Relaxed structures: Im-3m Na(110) on P42/mnm TiO2(110)

3 cells of Na(110) on 2 of TiO2(110), with [1-10] along [001]; the film is strained by +3.4% and +0.0% in the plane and −1.7% along its normal. The learned potential PET-MAD placed the film on the substrate, for up to three pairs of terminations. DFT then relaxed up to 6 Å on each side of the interface, with the rest of the substrate held and the rest of the film rigid, and the same atoms of each slab alone.

The interface (Na12O48Ti24), relaxed in r2SCAN+rVV10:
84
Lattice="-5.9148 0 0 -2.9574 -6.4877 0 0 0 43.2" pbc="T T F"
O -5.905 -0.003 7.067
O -2.947 -0.003 7.067
Ti -7.375 -6.484 8.129
Ti -4.418 -6.484 8.129
O -7.389 -4.462 8.195
O -4.431 -4.462 8.195
O -4.43 -2.027 8.2
O -1.473 -2.027 8.2
Ti -5.911 -3.243 8.522
Ti -2.954 -3.243 8.522
O -5.915 -6.485 9.605
O -2.957 -6.485 9.605
O -5.915 -3.245 10.319
O -2.957 -3.245 10.319
Ti -5.903 -0.001 11.457
Ti -2.946 -0.001 11.457
O -7.394 -5.19 11.566
O -4.436 -5.19 11.566
O -4.437 -1.301 11.566
O -1.48 -1.301 11.566
Ti -4.437 -3.245 11.678
Ti -1.479 -3.245 11.678
O -5.915 -3.244 12.854
O -2.957 -3.244 12.854
O -2.957 0 13.558
O 0 0 13.558
O -7.394 -4.514 14.828
O -4.436 -4.514 14.828
Ti -5.915 -3.244 14.828
Ti -2.957 -3.244 14.828
O -4.436 -1.974 14.828
O -1.479 -1.974 14.828
Ti -4.436 0 14.828
Ti -1.479 0 14.828
O -2.957 0 16.097
O 0 0 16.097
O -5.915 -3.244 16.801
O -2.957 -3.244 16.801
O -7.394 -5.218 18.071
O -4.436 -5.218 18.071
Ti -4.436 -3.244 18.071
Ti -1.479 -3.244 18.071
O -4.436 -1.27 18.071
O -1.479 -1.27 18.071
Ti -2.957 0 18.071
Ti 0 0 18.071
O -5.915 -3.244 19.341
O -2.957 -3.244 19.341
O -2.957 0 20.045
O 0 0 20.045
Ti -7.394 -6.466 21.235
Ti -4.436 -6.481 21.234
O -7.394 -4.532 21.349
O -4.436 -4.53 21.349
Ti -5.909 -3.233 21.326
Ti -2.966 -3.234 21.322
O -4.435 -1.96 21.349
O -1.478 -1.959 21.349
O -5.915 -0.001 22.616
O -2.957 -0.002 22.616
O -5.919 -3.246 23.374
O -2.953 -3.246 23.373
Ti -5.915 -0.002 24.395
Ti -2.957 -0.002 24.396
Ti -1.482 -3.245 24.534
O -7.394 -5.25 24.828
O -4.436 -5.266 24.809
Ti -4.439 -3.245 24.819
O -4.436 -1.226 24.809
O -1.479 -1.241 24.828
O -5.919 -3.245 25.977
O -2.951 -3.245 25.975
Na -7.392 -4.829 27.114
Na -1.477 -1.661 27.115
Na -4.434 -3.249 27.752
Na -4.43 -5.559 30.305
Na -4.43 -0.934 30.3
Na -7.388 -3.246 30.486
Na -7.39 -5.409 33.347
Na -4.432 -3.247 33.347
Na -1.475 -1.084 33.347
Na -4.432 -5.405 36.251
Na -7.389 -3.243 36.251
Na -4.432 -1.08 36.251

The strained slab of Im-3m Na(110) alone (Na12), relaxed in r2SCAN+rVV10:
12
Lattice="-5.9148 0 0 -2.9574 -6.4877 0 0 0 22.4" pbc="T T F"
Na -7.372 -5.429 6.872
Na -4.415 -3.253 6.904
Na -1.458 -1.08 6.871
Na -4.431 -5.421 9.735
Na -7.386 -3.248 9.729
Na -4.431 -1.081 9.736
Na -7.393 -5.409 12.624
Na -4.435 -3.246 12.624
Na -1.478 -1.084 12.624
Na -4.435 -5.405 15.529
Na -1.478 -3.242 15.529
Na -4.435 -1.079 15.529
